Relaxed point defects in N2GaIn (P-4m2)

Each is one defect in a periodic cell, named by the atoms that it adds and removes. Nearby atoms may have rearranged, and its site needn't be the most stable one. Unless it was free, the lattice is the bulk crystal's, which may come from another functional.

One interstitial Ga atom (Ga33In32N64, charge +3), loosely relaxed in r2SCAN:
129
Lattice="6.6857 6.6857 0 -6.6857 6.6857 0 0 0 19.1322" pbc="T T T"
N 0 6.688 -0.001
N 0 10.026 -0.001
Ga 0 1.671 1.027
Ga -3.343 5.014 1.04
Ga 0 5.022 1.046
Ga 3.343 5.014 1.04
Ga -3.34 8.357 1.039
Ga 0 8.357 1.046
Ga 3.34 8.357 1.039
Ga 0 11.693 1.046
N -1.666 1.671 2.099
N 1.666 1.672 2.1
N -1.677 5.026 2.117
N 1.676 5.026 2.117
N -1.673 8.357 2.114
N 1.674 8.357 2.114
N -1.677 11.689 2.117
N 1.677 11.689 2.117
Ga -1.676 3.345 3.119
Ga 1.676 3.346 3.119
Ga -5.009 6.683 3.119
Ga 5.009 6.683 3.119
Ga -1.671 6.698 3.156
Ga 1.672 6.698 3.157
Ga -1.672 10.017 3.157
Ga 1.672 10.017 3.156
N -3.318 3.319 4.224
N 3.319 3.32 4.224
N 0 3.375 4.195
N -3.367 6.71 4.224
N 0 6.691 4.22
N 3.367 6.71 4.224
N 0 10.023 4.22
N 0 13.341 4.195
In -0.001 1.672 5.385
In -3.342 5.015 5.48
In 0.001 5.029 5.53
In 3.343 5.015 5.48
In -0.001 8.357 5.529
In 0 11.686 5.529
In -3.36 8.358 5.559
In 3.36 8.357 5.559
N 1.688 11.628 6.85
N -1.688 5.087 6.851
N 1.689 5.087 6.851
N -1.691 8.357 6.881
N 1.689 8.358 6.88
N -1.688 11.628 6.85
N -1.558 1.672 7.04
N 1.556 1.672 7.039
Ga 0 1.672 8.237
In -1.894 3.568 8.238
In 1.893 3.568 8.237
In -4.793 6.462 8.237
In 4.791 6.461 8.238
In -1.627 6.729 8.231
In 1.625 6.73 8.231
In -1.628 9.986 8.231
In 1.626 9.986 8.231
N -0.001 0.109 9.43
N -0.001 3.233 9.43
N -3.264 6.669 9.613
N -0.001 6.666 9.583
N 3.262 6.669 9.613
N -3.265 10.045 9.613
N -0.001 10.047 9.583
N 3.263 10.046 9.613
In -0.002 4.999 10.909
In -3.329 8.357 10.936
In -0.001 8.357 10.938
In 3.327 8.357 10.935
In -0.002 11.715 10.909
In -3.343 5.014 10.987
In 3.342 5.014 10.987
In -0.003 1.67 11.082
N -5.042 5.042 12.235
N -1.646 4.985 12.236
N 1.644 4.985 12.235
N 5.039 5.042 12.236
N -1.669 8.357 12.244
N 1.666 8.357 12.243
N -4.981 8.356 12.264
N 4.977 8.356 12.265
In -1.677 3.346 13.62
In 1.674 3.346 13.62
In -5.011 6.68 13.621
In -1.661 6.682 13.583
In 1.659 6.682 13.583
In 5.008 6.681 13.621
In -1.661 10.031 13.584
In 1.66 10.031 13.583
N -0.002 0.004 14.919
N -0.002 3.338 14.919
N -3.33 6.681 14.906
N -0.001 6.682 14.907
N 3.327 6.681 14.906
N -3.33 10.032 14.906
N -0.001 10.031 14.908
N 3.327 10.032 14.906
Ga -0.001 1.671 15.978
Ga -3.343 5.014 15.969
Ga -0.001 5.016 15.97
Ga 3.342 5.014 15.969
Ga -3.335 8.356 15.965
Ga 0 8.356 15.963
Ga 3.335 8.356 15.965
Ga -0.001 11.697 15.97
N -5.015 5.013 17.015
N -1.673 5.014 17.015
N 1.671 5.014 17.015
N 5.013 5.014 17.015
N -5.01 8.357 17.015
N -1.669 8.356 17.015
N 1.668 8.357 17.015
N 5.009 8.357 17.016
Ga -1.673 3.344 18.071
Ga 1.673 3.345 18.07
Ga -5.013 6.684 18.07
Ga -1.671 6.686 18.071
Ga 1.671 6.686 18.071
Ga 5.012 6.683 18.07
Ga -1.671 10.028 18.07
Ga 1.67 10.028 18.071
N -3.343 3.343 19.13
N 0 3.349 19.13
N 3.342 3.343 19.13
N -3.343 6.685 19.13
N 3.342 6.685 19.13
N 0 13.365 19.13

One interstitial Ga atom (Ga33In32N64, charge +1), loosely relaxed in r2SCAN:
129
Lattice="6.6857 6.6857 0 -6.6857 6.6857 0 0 0 19.1322" pbc="T T T"
N 0 0.001 0.001
Ga -0.001 1.68 1.041
Ga -3.343 5.018 1.013
Ga -0.001 5.022 1.038
Ga 3.342 5.019 1.013
Ga -3.343 8.354 1.014
Ga -0.001 8.351 1.038
Ga 3.342 8.354 1.014
Ga -0.001 11.692 1.041
N -1.681 1.686 2.095
N 1.68 1.686 2.095
N -1.685 5.036 2.084
N 1.684 5.036 2.084
N -1.685 8.337 2.084
N 1.684 8.337 2.084
N -1.681 11.687 2.095
N 1.68 11.687 2.095
Ga -1.709 3.38 3.113
Ga 1.707 3.38 3.113
Ga -4.987 6.687 3.11
Ga 4.985 6.686 3.111
Ga -1.709 9.994 3.113
Ga 1.707 9.994 3.113
Ga -1.676 6.687 3.161
Ga 1.675 6.686 3.161
N -0.001 0.001 4.148
N -0.001 3.448 4.122
N -0.001 9.927 4.122
N -3.344 3.345 4.239
N 3.342 3.344 4.239
N -3.355 6.687 4.216
N -0.001 6.687 4.209
N 3.353 6.687 4.216
In -0.001 1.787 5.305
In -0.002 11.587 5.308
In -3.388 5.033 5.57
In -0.001 5.039 5.558
In 3.386 5.033 5.569
In -3.388 8.341 5.569
In -0.001 8.335 5.558
In 3.387 8.341 5.569
N -1.7 4.986 6.886
N 1.699 4.986 6.885
N -5.16 5.187 6.931
N 5.158 5.186 6.932
N -5.16 8.186 6.931
N 5.16 8.186 6.931
N -1.7 8.386 6.885
N 1.699 8.387 6.885
Ga 0 0.004 7.242
In -1.648 3.311 8.224
In 1.649 3.312 8.224
In -1.571 6.686 8.207
In 1.571 6.687 8.207
In -1.648 10.061 8.224
In 1.648 10.062 8.224
In -4.594 6.686 8.494
In 4.595 6.685 8.494
N 0 -0.001 9.354
N -3.343 3.343 9.535
N 3.343 3.342 9.535
N 0 3.36 9.564
N 0 6.688 9.594
N 0 10.015 9.563
N -3.057 6.685 9.767
N 3.057 6.685 9.766
In 0.001 1.674 10.862
In 0.001 5.019 10.924
In 0 8.356 10.924
In 0.001 11.7 10.864
In -3.289 4.944 10.986
In 3.29 4.944 10.986
In -3.289 8.426 10.986
In 3.29 8.426 10.985
N -1.655 1.665 12.207
N 1.657 1.666 12.208
N -1.656 11.705 12.208
N 1.658 11.706 12.209
N -1.636 4.994 12.289
N 1.637 4.994 12.289
N -1.636 8.378 12.29
N 1.637 8.378 12.288
In -1.653 3.319 13.596
In 1.655 3.32 13.596
In -5.014 6.686 13.56
In -1.663 6.686 13.592
In 1.665 6.686 13.591
In 5.015 6.686 13.56
In -1.653 10.052 13.597
In 1.655 10.052 13.596
N 0.001 0 14.896
N -3.342 3.343 14.906
N 0.001 3.331 14.932
N 3.344 3.343 14.907
N -3.35 6.686 14.902
N 0.001 6.686 14.924
N 3.352 6.686 14.902
N 0.001 10.041 14.932
Ga 0 1.663 15.961
Ga -3.343 5.016 15.956
Ga 0 5.014 15.96
Ga 3.343 5.016 15.956
Ga -3.343 8.356 15.956
Ga 0 8.358 15.96
Ga 3.343 8.356 15.956
Ga 0 11.709 15.961
N -1.67 1.669 17.015
N 1.67 1.669 17.015
N -5.015 5.017 17.015
N -1.673 5.015 17.012
N 1.673 5.015 17.012
N 5.016 5.017 17.015
N -1.673 8.357 17.011
N 1.673 8.357 17.011
Ga -1.669 3.344 18.06
Ga 1.669 3.344 18.06
Ga -5.017 6.686 18.064
Ga -1.67 6.686 18.059
Ga 1.669 6.686 18.059
Ga 5.016 6.686 18.064
Ga -1.669 10.028 18.06
Ga 1.669 10.028 18.06
N -3.343 3.343 19.113
N 0 3.348 19.125
N 3.343 3.343 19.113
N -3.347 6.686 19.11
N 0 6.686 19.119
N 3.347 6.686 19.11
N 0 10.024 19.125

One interstitial Ga atom (Ga33In32N64, charge +2, atomic moments summing to 0.7 μB), loosely relaxed in r2SCAN:
129
Lattice="6.6857 6.6857 0 -6.6857 6.6857 0 0 0 19.1322" pbc="T T T"
N -0.001 6.688 -0.001
N -0.001 10.026 -0.001
Ga -0.001 1.671 1.03
Ga -3.343 5.014 1.042
Ga -0.001 5.022 1.048
Ga 3.342 5.014 1.042
Ga -3.34 8.357 1.041
Ga -0.001 8.357 1.049
Ga 3.339 8.357 1.041
Ga -0.001 11.692 1.048
N -1.667 1.672 2.096
N 1.666 1.672 2.096
N -1.677 5.026 2.114
N 1.676 5.026 2.114
N -1.674 8.357 2.111
N 1.673 8.357 2.111
N -1.677 11.688 2.114
N 1.676 11.688 2.114
Ga -1.678 3.346 3.123
Ga 1.676 3.346 3.122
Ga -5.01 6.683 3.122
Ga 5.008 6.683 3.122
Ga -1.673 6.698 3.161
Ga 1.671 6.698 3.161
Ga -1.672 10.017 3.161
Ga 1.671 10.017 3.161
N -3.32 3.32 4.22
N 3.318 3.32 4.22
N -0.001 3.376 4.189
N -3.368 6.709 4.22
N -0.001 6.692 4.217
N 3.366 6.709 4.22
N -0.001 10.023 4.217
N -0.001 13.339 4.189
In -0.002 1.671 5.387
In -3.343 5.015 5.487
In 0 5.029 5.536
In 3.342 5.015 5.487
In -0.001 8.357 5.538
In -0.001 11.687 5.536
In -3.364 8.357 5.564
In 3.362 8.358 5.564
N -1.688 5.089 6.848
N 1.688 5.089 6.848
N -1.689 11.626 6.848
N 1.688 11.626 6.848
N -1.693 8.357 6.878
N 1.691 8.358 6.878
N -1.558 1.672 7.031
N 1.556 1.672 7.03
Ga -0.001 1.671 8.235
In -1.894 3.566 8.238
In 1.892 3.566 8.238
In -4.794 6.463 8.237
In 4.792 6.463 8.237
In -1.627 6.729 8.233
In 1.626 6.73 8.233
In -1.628 9.985 8.233
In 1.627 9.985 8.233
N -0.001 0.108 9.432
N -0.001 3.235 9.431
N -3.265 6.669 9.614
N 0 6.667 9.584
N 3.263 6.669 9.614
N -3.264 10.045 9.614
N -0.001 10.047 9.584
N 3.263 10.045 9.615
In -0.001 4.997 10.905
In -3.329 8.357 10.931
In 0 8.357 10.932
In 3.328 8.357 10.931
In -0.001 11.717 10.905
In -3.344 5.014 10.981
In 3.342 5.014 10.981
In 0 1.671 11.076
N -5.041 5.04 12.24
N -1.647 4.987 12.239
N 1.645 4.986 12.239
N 5.038 5.041 12.239
N -1.668 8.357 12.245
N 1.667 8.356 12.246
N -4.98 8.356 12.268
N 4.979 8.356 12.267
In -1.677 3.347 13.615
In 1.676 3.347 13.615
In -5.01 6.68 13.615
In -1.661 6.683 13.578
In 1.66 6.682 13.578
In 5.009 6.681 13.615
In -1.661 10.03 13.578
In 1.661 10.031 13.578
N 0 0.004 14.921
N 0 3.338 14.921
N -3.329 6.682 14.91
N -0.001 6.683 14.911
N 3.328 6.682 14.91
N -3.329 10.032 14.91
N -0.001 10.031 14.91
N 3.328 10.031 14.91
Ga -0.001 1.671 15.977
Ga -3.343 5.014 15.968
Ga 0 5.016 15.968
Ga 3.342 5.014 15.968
Ga -3.335 8.357 15.964
Ga -0.001 8.357 15.961
Ga 3.334 8.357 15.964
Ga 0 11.697 15.968
N -5.014 5.014 17.018
N -1.672 5.014 17.017
N 1.671 5.014 17.018
N 5.014 5.014 17.017
N -5.01 8.357 17.018
N -1.669 8.357 17.018
N 1.668 8.357 17.018
N 5.009 8.357 17.018
Ga -1.674 3.345 18.071
Ga 1.673 3.345 18.071
Ga -5.013 6.684 18.071
Ga -1.671 6.686 18.071
Ga 1.67 6.686 18.072
Ga 5.012 6.683 18.071
Ga -1.671 10.028 18.071
Ga 1.67 10.028 18.071
N -3.343 3.343 19.13
N 0 3.349 19.129
N 3.343 3.343 19.13
N -3.343 6.685 19.13
N 3.342 6.685 19.13
N 0 13.365 19.129

One interstitial In atom (Ga32In33N64, charge +3), loosely relaxed in r2SCAN:
129
Lattice="6.6857 6.6857 0 -6.6857 6.6857 0 0 0 19.1322" pbc="T T T"
N 0.002 3.339 0.04
N 3.335 3.339 0.04
N -3.351 3.36 0.04
N 0.002 10.046 0.04
N 0.027 6.692 0.055
N 3.312 6.693 0.055
N -3.135 6.691 0.199
N 6.474 6.692 0.199
Ga 0.009 5.025 1.138
Ga 3.329 5.024 1.138
Ga 0.01 8.361 1.137
Ga 3.329 8.36 1.138
Ga -0.063 1.724 1.196
Ga -3.286 4.973 1.196
Ga -3.281 8.409 1.196
Ga -0.062 11.661 1.196
N 1.671 1.67 2.136
N -5.017 5.025 2.139
N -1.635 4.998 2.202
N 1.669 5.015 2.168
N 4.973 4.999 2.203
N -1.633 8.387 2.203
N 1.669 8.368 2.168
N 4.973 8.386 2.203
Ga 1.669 3.349 3.242
Ga -5.017 6.691 3.231
Ga -1.66 6.692 3.244
Ga 1.669 6.692 3.241
Ga 4.999 6.693 3.246
Ga 1.669 10.032 3.243
Ga -1.673 3.35 3.281
Ga -1.672 10.036 3.281
N -0.001 0.006 4.253
N 0.009 3.34 4.276
N 3.331 3.339 4.275
N -3.355 3.359 4.277
N -3.346 6.692 4.251
N 0.004 6.692 4.27
N 3.334 6.691 4.27
N 0.009 10.045 4.278
In 0.002 1.67 5.604
In -3.351 5.029 5.603
In 0.002 5.021 5.601
In 3.333 5.02 5.602
In -3.349 8.356 5.603
In 0.003 8.363 5.601
In 3.335 8.363 5.601
In 0.001 11.714 5.604
N -1.674 1.673 6.912
N 1.669 1.679 6.924
N -5.018 5.02 6.926
N -1.676 5.023 6.914
N 1.667 5.025 6.922
N 5.01 5.023 6.914
N -1.674 8.358 6.912
N 1.669 8.356 6.922
In -1.675 3.346 8.218
In 1.666 3.357 8.232
In -5.017 6.693 8.231
In -1.661 6.691 8.231
In 1.668 6.691 8.243
In 4.999 6.692 8.231
In -1.676 10.032 8.217
In 1.666 10.025 8.231
N -0.004 0.007 9.561
N -0.011 3.375 9.56
N 3.345 3.373 9.56
N -3.344 6.692 9.561
N -0.003 6.692 9.579
N 3.339 6.691 9.578
N -0.011 10.01 9.559
N 3.345 10.009 9.559
In -0.028 1.696 10.832
In -3.322 5.002 10.832
In -3.321 8.381 10.833
In -0.03 11.688 10.832
In 0.007 5.029 10.89
In 3.328 5.027 10.889
In 0.007 8.355 10.889
In 3.331 8.355 10.888
N -1.656 1.663 12.227
N 1.668 1.757 12.165
N -1.694 5.034 12.227
N 1.668 5.028 12.25
N 5.028 5.034 12.227
N -1.692 8.349 12.227
N 1.67 8.356 12.248
N 1.667 11.629 12.165
In -5.017 6.694 13.242
In -1.674 3.349 13.494
In -1.645 6.692 13.531
In 4.982 6.692 13.531
In -1.675 10.033 13.494
In 1.669 3.364 13.556
In 1.667 6.693 13.564
In 1.669 10.019 13.553
N -0.026 3.411 14.881
N 3.364 3.411 14.882
N -6.634 6.692 14.931
N -3.402 6.692 14.931
N -0.022 6.692 14.919
N 3.358 6.693 14.918
N -0.026 9.974 14.88
N 3.363 9.973 14.88
Ga -5.019 6.687 15.949
Ga -0.173 1.853 15.958
Ga -3.173 4.846 15.957
Ga 0.019 5.045 15.973
Ga 3.318 5.046 15.974
Ga 0.018 8.34 15.973
Ga 3.319 8.34 15.973
Ga -3.176 8.537 15.958
Ga -0.177 11.529 15.958
N 1.67 1.69 16.935
N 1.67 11.691 16.934
N 1.669 5.024 17.042
N 1.669 8.363 17.041
N -1.629 5.015 17.07
N 4.966 5.016 17.071
N -1.63 8.369 17.07
N 4.968 8.368 17.069
Ga 1.668 3.398 18.146
Ga -1.608 6.693 18.141
Ga 1.67 6.694 18.138
Ga 4.948 6.693 18.142
Ga 1.668 9.993 18.146
Ga -1.674 3.349 18.159
Ga -1.674 10.034 18.16
In -5.017 6.698 18.551

One interstitial In atom (Ga32In33N64, charge +1), loosely relaxed in r2SCAN:
129
Lattice="6.6857 6.6857 0 -6.6857 6.6857 0 0 0 19.1322" pbc="T T T"
Ga -0.001 1.671 1.025
Ga -3.344 5.014 1.032
Ga -0.001 5.018 1.036
Ga 3.342 5.014 1.032
Ga -3.342 8.357 1.036
Ga -0.001 8.357 1.036
Ga 3.34 8.357 1.036
Ga -0.001 11.696 1.036
N -1.667 1.671 2.086
N 1.665 1.671 2.086
N -1.675 5.022 2.09
N 1.673 5.022 2.089
N -1.672 8.357 2.092
N 1.67 8.357 2.091
N -1.675 11.692 2.09
N 1.673 11.692 2.09
Ga -1.682 3.349 3.112
Ga 1.679 3.349 3.112
Ga -5.007 6.68 3.112
Ga -1.669 6.691 3.136
Ga 1.666 6.691 3.136
Ga 5.004 6.68 3.112
Ga -1.669 10.023 3.136
Ga 1.666 10.023 3.135
N -0.001 3.387 4.165
N -3.355 6.701 4.185
N -0.002 6.689 4.193
N 3.352 6.7 4.185
N -3.355 10.015 4.184
N -0.001 10.025 4.193
N 3.351 10.014 4.184
N -0.001 13.328 4.165
In -0.002 1.672 5.35
In -3.344 5.014 5.471
In -0.001 5.031 5.531
In 3.342 5.014 5.472
In -3.325 8.359 5.524
In -0.002 8.358 5.522
In 3.321 8.358 5.523
In -0.001 11.682 5.531
N -1.694 5.111 6.837
N 1.692 5.111 6.836
N -1.694 11.603 6.836
N 1.693 11.604 6.836
N -5.012 8.357 6.933
N -1.674 8.357 6.865
N 1.67 8.358 6.864
N 5.008 8.357 6.93
In -0.003 1.674 8.249
In -1.927 3.602 8.239
In 1.924 3.603 8.239
In -4.76 6.43 8.237
In 4.761 6.427 8.238
In -1.613 6.742 8.235
In 1.616 6.743 8.235
In -1.615 9.972 8.235
In 1.613 9.973 8.235
N 0 3.364 9.531
N 0.001 13.352 9.53
N -3.244 6.662 9.628
N 0.001 6.689 9.598
N 3.245 6.662 9.628
N -3.245 10.05 9.629
N -0.001 10.027 9.599
N 3.243 10.05 9.629
In 0 5.042 10.949
In -3.327 8.355 10.939
In 0.001 8.358 10.949
In 3.329 8.356 10.938
In 0 11.675 10.948
In -3.343 5.014 11
In 3.342 5.014 11
In 0.001 1.671 11.12
N -1.655 5.002 12.275
N 1.655 5.001 12.276
N -4.966 8.356 12.298
N -1.668 8.357 12.265
N 1.671 8.357 12.264
N 4.969 8.356 12.297
N -1.656 11.712 12.274
N 1.655 11.712 12.274
In -1.678 3.352 13.628
In 1.679 3.351 13.629
In -5.007 6.674 13.629
In -1.666 6.69 13.601
In 1.667 6.69 13.6
In 5.007 6.675 13.628
In -1.666 10.024 13.601
In 1.666 10.024 13.601
N 0 0.003 14.934
N 0.001 3.338 14.934
N -3.331 6.683 14.931
N 0.001 6.685 14.926
N 3.332 6.683 14.931
N -3.331 10.029 14.932
N 0 10.028 14.926
N 3.332 10.029 14.931
Ga -0.001 1.671 15.982
Ga -3.343 5.014 15.976
Ga -0.001 5.017 15.973
Ga 3.342 5.014 15.976
Ga -3.339 8.356 15.974
Ga -0.001 8.357 15.97
Ga 3.338 8.356 15.974
Ga -0.001 11.696 15.973
N -1.671 5.014 17.021
N 1.671 5.014 17.021
N 5.015 5.014 17.021
N -5.012 8.357 17.023
N -1.669 8.357 17.022
N 1.669 8.357 17.022
N 5.011 8.357 17.023
N 1.671 11.699 17.021
Ga -1.673 3.343 18.069
Ga 1.671 3.343 18.069
Ga -5.015 6.684 18.069
Ga -1.671 6.686 18.069
Ga 1.67 6.686 18.069
Ga 5.013 6.684 18.069
Ga -1.671 10.028 18.07
Ga 1.67 10.028 18.07
N -0.001 3.346 19.122
N 3.342 3.342 19.123
N -3.344 6.686 19.123
N -0.001 6.687 19.123
N 3.342 6.686 19.122
N -0.001 10.027 19.123
N 3.342 10.028 19.123
N -0.001 13.367 19.122

One interstitial In atom (Ga32In33N64, charge +2, atomic moments summing to 0.7 μB), loosely relaxed in r2SCAN:
129
Lattice="6.6857 6.6857 0 -6.6857 6.6857 0 0 0 19.1322" pbc="T T T"
Ga -0.001 1.671 1.025
Ga -3.343 5.014 1.03
Ga -0.001 5.019 1.035
Ga 3.342 5.014 1.03
Ga -3.342 8.357 1.034
Ga -0.001 8.357 1.035
Ga 3.341 8.357 1.034
Ga -0.001 11.696 1.035
N -1.666 1.672 2.09
N 1.665 1.672 2.09
N -1.675 5.022 2.094
N 1.674 5.022 2.094
N -1.672 8.357 2.094
N 1.671 8.357 2.094
N -1.675 11.693 2.094
N 1.674 11.693 2.094
Ga -1.681 3.349 3.109
Ga 1.68 3.349 3.109
Ga -5.006 6.68 3.109
Ga -1.669 6.692 3.131
Ga 1.667 6.692 3.131
Ga 5.004 6.681 3.109
Ga -1.669 10.023 3.131
Ga 1.667 10.023 3.131
N -0.001 3.389 4.17
N -3.355 6.701 4.19
N -0.001 6.691 4.194
N 3.353 6.701 4.189
N -3.355 10.014 4.19
N -0.001 10.024 4.194
N 3.353 10.014 4.189
N -0.001 13.326 4.169
In -0.002 1.672 5.338
In -3.343 5.014 5.464
In -0.001 5.035 5.523
In 3.342 5.015 5.464
In -3.323 8.358 5.517
In -0.001 8.358 5.513
In 3.322 8.358 5.517
In -0.001 11.679 5.523
N -1.693 5.107 6.838
N 1.691 5.109 6.838
N -1.693 11.606 6.837
N 1.692 11.606 6.837
N -5.012 8.357 6.939
N -1.673 8.357 6.864
N 1.672 8.358 6.864
N 5.01 8.357 6.938
In -0.002 1.672 8.241
In -1.93 3.601 8.237
In 1.927 3.605 8.238
In -4.757 6.424 8.237
In 4.757 6.426 8.236
In -1.612 6.744 8.231
In 1.612 6.745 8.231
In -1.613 9.97 8.231
In 1.611 9.97 8.231
N -0.002 3.352 9.525
N 0 13.363 9.524
N -3.244 6.664 9.625
N 0 6.685 9.596
N 3.244 6.664 9.624
N -3.245 10.049 9.624
N -0.001 10.029 9.596
N 3.243 10.049 9.625
In 0 5.039 10.95
In -3.326 8.357 10.942
In 3.325 8.357 10.942
In 0 11.676 10.949
In -3.344 5.013 11.002
In 3.342 5.014 11.002
In 0 8.356 10.951
In -0.001 1.671 11.13
N -1.655 4.999 12.269
N 1.654 4.998 12.269
N -4.966 8.356 12.293
N -1.668 8.357 12.262
N 1.667 8.356 12.262
N 4.964 8.356 12.293
N -1.655 11.714 12.268
N 1.653 11.714 12.269
In -1.679 3.352 13.635
In 1.678 3.352 13.635
In -5.008 6.675 13.635
In -1.665 6.688 13.606
In 1.665 6.688 13.605
In 5.007 6.675 13.634
In -1.666 10.025 13.606
In 1.666 10.025 13.606
N -0.001 0.004 14.933
N -0.001 3.338 14.933
N -3.331 6.683 14.929
N 0 6.684 14.925
N 3.331 6.683 14.929
N -3.332 10.03 14.929
N 0 10.029 14.925
N 3.331 10.03 14.929
Ga -0.001 1.671 15.987
Ga -3.343 5.014 15.98
Ga -0.001 5.017 15.977
Ga 3.342 5.014 15.98
Ga -3.338 8.357 15.978
Ga 0 8.357 15.973
Ga 3.337 8.356 15.977
Ga 0 11.697 15.977
N -5.015 5.014 17.022
N -1.671 5.014 17.022
N 1.671 5.014 17.022
N 5.014 5.014 17.022
N -5.011 8.357 17.023
N -1.669 8.357 17.022
N 1.668 8.357 17.022
N 5.01 8.357 17.023
Ga -1.672 3.343 18.071
Ga 1.672 3.343 18.072
Ga -5.014 6.685 18.071
Ga -1.671 6.686 18.071
Ga 1.67 6.686 18.071
Ga 5.013 6.685 18.071
Ga -1.671 10.028 18.071
Ga 1.67 10.028 18.071
N -3.343 3.342 19.125
N 0 3.346 19.125
N 3.342 3.342 19.125
N -3.343 6.686 19.125
N -0.001 6.687 19.125
N 3.342 6.686 19.125
N 0 10.028 19.125
N 0 13.368 19.125

N in place of one Ga atom (Ga31In32N65, charge +2), loosely relaxed in r2SCAN:
128
Lattice="6.6857 6.6857 0 -6.6857 6.6857 0 0 0 19.1322" pbc="T T T"
N 3.304 6.655 0.019
N 3.306 10.05 0.017
Ga -3.386 8.355 1.047
Ga -0.015 1.667 1.057
Ga -3.383 5.021 1.058
Ga -0.025 5.006 1.061
Ga 3.298 4.994 1.056
Ga -0.025 8.354 1.064
Ga 3.325 8.354 1.06
Ga -0.026 11.696 1.063
N 1.648 1.667 2.109
N -1.702 5.02 2.094
N 1.639 4.997 2.111
N 4.979 4.998 2.093
N -1.709 8.353 2.088
N 1.645 8.353 2.105
N 4.999 8.352 2.1
N 1.64 11.707 2.111
Ga -1.692 3.34 3.172
Ga 1.649 3.334 3.185
Ga -5.036 6.685 3.184
Ga -1.693 6.686 3.174
Ga 1.651 6.68 3.174
Ga 4.992 6.678 3.171
Ga -1.694 10.02 3.175
Ga 1.651 10.025 3.175
N -0.025 3.337 4.225
N 3.322 3.335 4.225
N -3.362 6.684 4.224
N -0.023 6.685 4.22
N 3.322 6.682 4.218
N 6.661 6.682 4.223
N -0.023 10.021 4.22
N 3.323 10.023 4.218
In -0.014 1.666 5.57
In -3.356 5.008 5.561
In -0.015 5.012 5.563
In 3.33 5.011 5.562
In -3.352 8.352 5.571
In -0.013 8.353 5.569
In 3.327 8.353 5.564
In -0.014 11.695 5.562
N 1.663 1.665 6.907
N -1.685 5.01 6.897
N 1.659 5.014 6.897
N 5.001 5.009 6.897
N -1.681 8.352 6.91
N 1.659 8.352 6.906
N 4.997 8.351 6.901
N 1.66 11.689 6.896
In -1.68 3.339 8.222
In 1.676 3.346 8.226
In -5.006 6.671 8.225
In -1.667 6.674 8.229
In 1.669 6.678 8.232
In 5.007 6.679 8.223
In -1.67 10.031 8.228
In 1.668 10.025 8.232
N -0.002 3.343 9.557
N 3.349 3.364 9.585
N -3.334 6.652 9.586
N -0.001 6.673 9.585
N 3.342 6.678 9.582
N -0.003 10.028 9.583
N 3.341 10.022 9.581
N 0.001 13.359 9.556
In 0.004 1.665 10.858
In -3.309 4.985 10.923
In 0.009 4.995 10.896
In 3.374 5.029 10.923
In -3.31 8.351 10.86
In 0.015 8.352 10.897
In 3.347 8.351 10.9
In 0.009 11.706 10.894
N -1.643 1.662 12.224
N -5.001 8.351 12.195
N -1.667 8.353 12.247
N -1.623 4.93 12.305
N 1.669 5.005 12.263
N 5.06 5.082 12.301
N 1.68 8.353 12.251
N 1.671 11.696 12.257
In 1.755 3.312 13.505
In -4.934 6.701 13.502
In -1.637 6.658 13.537
In -1.633 10.046 13.541
In -1.628 3.242 13.624
In 1.706 6.687 13.573
In 5.057 6.766 13.623
In 1.705 10.02 13.575
N -3.306 3.334 14.915
N -3.328 6.677 14.89
N 0.009 6.664 14.902
N 3.377 6.688 14.914
N -3.328 10.029 14.894
N 0.012 10.071 14.907
N 0.168 0.429 15.083
N 0.174 2.834 15.073
N 0.494 1.645 15.659
Ga -3.33 5 15.944
Ga 3.357 5.025 15.944
Ga -3.253 8.352 15.855
Ga -0.007 8.367 15.959
Ga 3.342 8.354 16.018
Ga 0.002 5.136 16.097
Ga 0.011 11.631 16.088
N 1.44 1.651 16.716
N -1.676 4.997 17.006
N 1.678 5.03 16.995
N 5.008 5.03 17.007
N -1.695 8.356 16.996
N 1.62 8.354 17.007
N 1.687 11.675 17.004
N 4.845 8.353 17.116
Ga 1.587 3.377 18.028
Ga -5.092 6.633 18.043
Ga -1.708 3.281 18.066
Ga -1.704 6.691 18.084
Ga 1.665 6.713 18.106
Ga 4.976 6.741 18.069
Ga -1.702 10.024 18.08
Ga 1.663 9.998 18.104
N -0.019 3.333 19.102
N 3.271 3.307 19.053
N -3.409 6.713 19.062
N -0.033 6.678 19.113
N 6.665 6.685 19.107
N -0.033 10.028 19.114
